Relaxed crystal structures

YBi3Ru4O14 (R-3m), relaxed in r2SCAN:
{"group": "R-3m", "cell": {"a": 7.245, "c": 17.956}, "sites": [["Y", "3a", 0, 0, 0], ["Bi", "9d", 0.5, 0, 0.5], ["Ru", "3b", 0, 0, 0.5], ["Ru", "9e", 0.5, 0, 0], ["O", "6c", 0, 0, 0.1201], ["O", "18h", 0.1357, 0.8643, 0.4428], ["O", "18h", 0.1377, 0.8623, 0.6934]]}

MnCo2Ga8 (P4/mmm), relaxed in r2SCAN:
{"group": "P4/mmm", "cell": {"a": 5.714, "c": 5.443}, "sites": [["Mn", "1a", 0, 0, 0], ["Co", "2e", 0, 0.5, 0.5], ["Ga", "8r", 0.2658, 0.2658, 0.2517]]}

Mn5Ge (Amm2), relaxed in r2SCAN:
{"group": "Amm2", "cell": {"a": 4.431, "b": 8.651, "c": 4.554}, "sites": [["Mn", "2a", 0, 0, 0], ["Mn", "4d", 0, 0.1655, 0.4909], ["Mn", "4e", 0.5, 0.1718, 0.8941], ["Ge", "2b", 0.5, 0, 0.3925]]}
